Relaxed structures: P-3m1 BaMg2Sb2(0001) on I4/mmm Sm2O2Te(103)

7 cells of BaMg2Sb2(0001) on 4 of Sm2O2Te(103), with [1-100] along [010]; the film is strained by +4.3% and −3.5% in the plane and +0.0% along its normal. The learned potential PET-MAD placed the film on the substrate, for up to three pairs of terminations. DFT then relaxed up to 6 Å on each side of the interface, with the rest of the substrate held and the rest of the film rigid, and the same atoms of each slab alone.

The interface (21 Ba, 42 Mg, 56 O, 42 Sb, 56 Sm and 28 Te atoms), relaxed in r2SCAN+rVV10:
245
Lattice="7.9828 0 0 -3.9914 17.437 0 0 0 56" pbc="T T F"
O 1.997 3.947 6.778
O 5.989 3.947 6.778
O 0.002 12.665 6.778
O 3.993 12.665 6.778
Te 1.985 7.798 7.382
Te 5.976 7.798 7.382
Te -0.011 16.517 7.382
Te 3.98 16.517 7.382
Sm 1.995 1.825 7.499
Sm 5.986 1.825 7.499
Sm -0.001 4.696 7.473
Sm 3.99 4.696 7.473
Sm -0.001 10.543 7.499
Sm 3.99 10.543 7.499
Sm -1.997 13.415 7.473
Sm 1.994 13.415 7.473
O 0 2.618 8.142
O 3.992 2.618 8.142
O -1.995 11.336 8.142
O 1.996 11.336 8.142
O 1.996 1.351 9.609
O 5.987 1.351 9.609
O 0 10.069 9.609
O 3.991 10.069 9.609
Sm -0.003 7.877 10.131
Sm 3.989 7.877 10.131
Sm -1.998 16.595 10.131
Sm 1.993 16.595 10.131
Te 2.002 5.001 10.175
Te 5.993 5.001 10.175
Te 0.006 13.719 10.175
Te 3.998 13.719 10.175
Sm -0.002 2.073 10.334
Sm 3.99 2.073 10.334
Sm -1.997 10.791 10.334
Sm 1.994 10.791 10.334
O 1.996 8.667 10.924
O 5.987 8.667 10.924
O 0 17.386 10.924
O 3.991 17.386 10.924
O 0 7.29 12.276
O 3.991 7.29 12.276
O -1.996 16.008 12.276
O 1.996 16.008 12.276
Sm 0 5.093 12.946
Sm 3.991 5.093 12.946
Sm -1.996 13.812 12.946
Sm 1.996 13.812 12.946
Te 1.996 2.245 13.001
Te 5.987 2.245 13.001
Te 0 10.964 13.001
Te 3.991 10.964 13.001
Sm 1.996 8.116 13.056
Sm 5.987 8.116 13.056
Sm 0 16.834 13.056
Sm 3.991 16.834 13.056
O 1.996 5.919 13.727
O 5.987 5.919 13.727
O 0 14.638 13.727
O 3.991 14.638 13.727
O 0 4.549 15.177
O 3.991 4.549 15.177
O -1.996 13.267 15.177
O 1.996 13.267 15.177
Sm 0 2.352 15.848
Sm 3.991 2.352 15.848
Sm -1.996 11.071 15.848
Sm 1.996 11.071 15.848
Te 0 8.223 15.903
Te 3.991 8.223 15.903
Te -1.996 16.941 15.903
Te 1.996 16.941 15.903
Sm 1.996 5.375 15.958
Sm 5.987 5.375 15.958
Sm 0 14.094 15.958
Sm 3.991 14.094 15.958
O 1.996 3.178 16.628
O 5.987 3.178 16.628
O 0 11.897 16.628
O 3.991 11.897 16.628
O 0 1.808 18.079
O 3.991 1.808 18.079
O -1.996 10.526 18.079
O 1.996 10.526 18.079
Sm 1.996 8.33 18.749
Sm 5.987 8.33 18.749
Sm 0 17.048 18.749
Sm 3.991 17.048 18.749
Te 0 5.482 18.804
Te 3.991 5.482 18.804
Te -1.996 14.2 18.804
Te 1.996 14.2 18.804
Sm 1.996 2.634 18.859
Sm 5.987 2.634 18.859
Sm 0 11.353 18.859
Sm 3.991 11.353 18.859
O 1.996 0.437 19.53
O 5.987 0.437 19.53
O 0 9.156 19.53
O 3.991 9.156 19.53
O 5.971 7.735 20.968
O 1.981 7.772 20.985
O 0.02 16.481 20.964
O 4.005 16.493 20.962
Te 0.032 2.752 21.617
Sm 1.954 5.561 21.622
Sm 0.049 14.293 21.645
Sm 4.046 14.309 21.609
Sm 5.928 5.538 21.72
Te 2.016 11.521 21.731
Sm -1.972 17.316 21.746
Sm 1.997 17.368 21.74
Te 4.009 2.713 21.759
Sm -0.032 8.558 21.783
Sm 3.997 8.577 21.76
Te -1.969 11.417 21.786
O -0.046 6.356 22.427
O -1.936 15.1 22.414
O 2.032 15.138 22.38
O 3.945 6.392 22.454
O 1.925 5.046 23.841
O 4.096 13.776 23.858
O 5.821 4.972 24.008
O 0.121 13.754 23.97
Te 7.883 0.033 24.381
Sm 1.801 2.792 24.452
Te 2.178 8.902 24.487
Sm 4.127 11.6 24.521
Te -1.836 8.566 24.631
Sm -1.911 14.524 24.643
Sm 2.094 14.762 24.577
Te -0.159 17.419 24.568
Sm -0.049 5.771 24.669
Sm 3.849 5.911 24.689
Sm 0.306 11.617 24.75
Sm 5.791 2.988 25.073
O -0.073 3.607 25.211
O -1.837 12.222 25.382
O 3.577 3.717 25.479
O 2.284 12.642 25.474
Mg 3.824 17.09 27.065
Mg 2.903 3.987 27.345
Mg -1.523 7.241 27.346
Mg 2.404 9.008 27.334
Mg -1.753 11.828 27.345
Mg -0.948 16.902 27.284
Mg 2.538 13.322 27.37
Sb 1.259 6.463 27.784
Sb -2.77 14.465 27.902
Sb 5.532 4.536 27.996
Sb 1.52 15.982 28.055
Sb 1.471 1.62 28.171
Sb 0.899 11.308 28.219
Sb 5.017 9.407 28.35
Ba 4.155 1.674 30.283
Ba 0.053 4.119 30.287
Ba 3.918 6.655 30.261
Ba -0.085 14.013 30.335
Ba -0.117 9.014 30.442
Ba 3.836 11.623 30.49
Ba 4.009 16.59 30.519
Sb 6.678 1.625 32.566
Sb 2.687 4.116 32.566
Sb -1.305 6.607 32.566
Sb 2.687 9.098 32.566
Sb -1.305 11.589 32.566
Sb 2.687 14.08 32.566
Sb -1.305 16.571 32.566
Mg 1.396 1.624 33.446
Mg 5.387 4.115 33.446
Mg 1.396 6.606 33.446
Mg 5.387 9.097 33.446
Mg 1.396 11.588 33.446
Mg -2.596 14.079 33.446
Mg 1.396 16.57 33.446
Mg 6.625 1.624 35.456
Mg 2.633 4.115 35.456
Mg -1.358 6.606 35.456
Mg 2.633 9.097 35.456
Mg -1.358 11.588 35.456
Mg 2.633 14.079 35.456
Mg -1.358 16.57 35.456
Sb 1.344 1.626 36.336
Sb 5.336 4.117 36.336
Sb 1.344 6.608 36.336
Sb 5.336 9.099 36.336
Sb 1.344 11.59 36.336
Sb -2.647 14.081 36.336
Sb 1.344 16.572 36.336
Ba 4.011 1.625 38.526
Ba 0.02 4.116 38.526
Ba 4.011 6.607 38.526
Ba 0.02 9.098 38.526
Ba 4.011 11.589 38.526
Ba 0.02 14.08 38.526
Ba 4.011 16.571 38.526
Sb 6.678 1.625 40.715
Sb 2.687 4.116 40.715
Sb -1.305 6.607 40.715
Sb 2.687 9.098 40.715
Sb -1.305 11.589 40.715
Sb 2.687 14.08 40.715
Sb -1.305 16.571 40.715
Mg 1.396 1.624 41.595
Mg 5.387 4.115 41.595
Mg 1.396 6.606 41.595
Mg 5.387 9.097 41.595
Mg 1.396 11.588 41.595
Mg -2.596 14.079 41.595
Mg 1.396 16.57 41.595
Mg 6.625 1.624 43.605
Mg 2.633 4.115 43.605
Mg -1.358 6.606 43.605
Mg 2.633 9.097 43.605
Mg -1.358 11.588 43.605
Mg 2.633 14.079 43.605
Mg -1.358 16.57 43.605
Sb 1.344 1.626 44.485
Sb 5.336 4.117 44.485
Sb 1.344 6.608 44.485
Sb 5.336 9.099 44.485
Sb 1.344 11.59 44.485
Sb -2.647 14.081 44.485
Sb 1.344 16.572 44.485
Ba 4.051 1.628 46.665
Ba 0.059 4.119 46.665
Ba 4.051 6.61 46.665
Ba 0.059 9.101 46.665
Ba 4.051 11.592 46.665
Ba 0.059 14.083 46.665
Ba 4.051 16.574 46.665
Sb 6.713 1.623 48.97
Sb 2.722 4.114 48.97
Sb -1.269 6.605 48.97
Sb 2.722 9.096 48.97
Sb -1.269 11.587 48.97
Sb 2.722 14.078 48.97
Sb -1.269 16.569 48.97
Mg 1.444 1.624 49.504
Mg 5.436 4.115 49.504
Mg 1.444 6.606 49.504
Mg 5.436 9.097 49.504
Mg 1.444 11.588 49.504
Mg -2.547 14.079 49.504
Mg 1.444 16.57 49.504

The strained slab of P-3m1 BaMg2Sb2(0001) alone (21 Ba, 42 Mg and 42 Sb atoms), relaxed in r2SCAN+rVV10:
105
Lattice="7.9828 0 0 -3.9914 17.437 0 0 0 35.84" pbc="T T F"
Mg 6.7 1.415 6.942
Mg 2.708 3.905 6.94
Mg -1.283 6.397 6.942
Mg 2.709 8.887 6.942
Mg -1.284 11.379 6.941
Mg 2.709 13.869 6.942
Mg -1.284 16.361 6.941
Sb 1.435 1.412 7.474
Sb 5.426 3.904 7.479
Sb 1.436 6.394 7.476
Sb 5.426 8.885 7.478
Sb 1.435 11.376 7.477
Sb -2.555 13.867 7.477
Sb 1.435 16.358 7.479
Ba 4.098 1.415 9.783
Ba 0.108 3.906 9.782
Ba 4.098 6.396 9.784
Ba 0.107 8.889 9.785
Ba 4.099 11.378 9.78
Ba 0.107 13.871 9.786
Ba 4.099 16.359 9.782
Sb 6.813 1.416 11.962
Sb 2.822 3.907 11.962
Sb -1.169 6.398 11.962
Sb 2.822 8.889 11.962
Sb -1.169 11.38 11.962
Sb 2.822 13.871 11.962
Sb -1.169 16.362 11.962
Mg 1.531 1.416 12.842
Mg 5.522 3.907 12.842
Mg 1.531 6.398 12.842
Mg 5.522 8.889 12.842
Mg 1.531 11.38 12.842
Mg -2.46 13.871 12.842
Mg 1.531 16.362 12.842
Mg 6.76 1.415 14.853
Mg 2.769 3.906 14.853
Mg -1.223 6.397 14.853
Mg 2.769 8.888 14.853
Mg -1.223 11.379 14.853
Mg 2.769 13.87 14.853
Mg -1.223 16.361 14.853
Sb 1.48 1.417 15.733
Sb 5.471 3.908 15.733
Sb 1.48 6.399 15.733
Sb 5.471 8.89 15.733
Sb 1.48 11.381 15.733
Sb -2.512 13.872 15.733
Sb 1.48 16.363 15.733
Ba 4.147 1.417 17.922
Ba 0.155 3.908 17.922
Ba 4.147 6.399 17.922
Ba 0.155 8.889 17.922
Ba 4.147 11.38 17.922
Ba 0.155 13.872 17.922
Ba 4.147 16.363 17.922
Sb 6.813 1.416 20.111
Sb 2.822 3.907 20.111
Sb -1.169 6.398 20.111
Sb 2.822 8.889 20.111
Sb -1.169 11.38 20.111
Sb 2.822 13.871 20.111
Sb -1.169 16.362 20.111
Mg 1.531 1.416 20.991
Mg 5.522 3.907 20.991
Mg 1.531 6.398 20.991
Mg 5.522 8.889 20.991
Mg 1.531 11.38 20.991
Mg -2.46 13.871 20.991
Mg 1.531 16.362 20.991
Mg 6.76 1.415 23.002
Mg 2.769 3.906 23.002
Mg -1.223 6.397 23.002
Mg 2.769 8.888 23.002
Mg -1.223 11.379 23.002
Mg 2.769 13.87 23.002
Mg -1.223 16.361 23.002
Sb 1.48 1.417 23.881
Sb 5.471 3.908 23.881
Sb 1.48 6.399 23.881
Sb 5.471 8.89 23.881
Sb 1.48 11.381 23.881
Sb -2.512 13.872 23.881
Sb 1.48 16.363 23.881
Ba 4.186 1.42 26.061
Ba 0.195 3.911 26.061
Ba 4.186 6.402 26.061
Ba 0.195 8.893 26.061
Ba 4.186 11.384 26.061
Ba 0.195 13.875 26.061
Ba 4.186 16.366 26.061
Sb 6.849 1.415 28.367
Sb 2.857 3.905 28.367
Sb -1.134 6.396 28.367
Sb 2.857 8.888 28.367
Sb -1.134 11.379 28.367
Sb 2.857 13.87 28.367
Sb -1.134 16.36 28.367
Mg 1.58 1.415 28.9
Mg 5.571 3.906 28.9
Mg 1.58 6.397 28.9
Mg 5.571 8.888 28.9
Mg 1.58 11.379 28.9
Mg -2.412 13.87 28.9
Mg 1.58 16.361 28.9
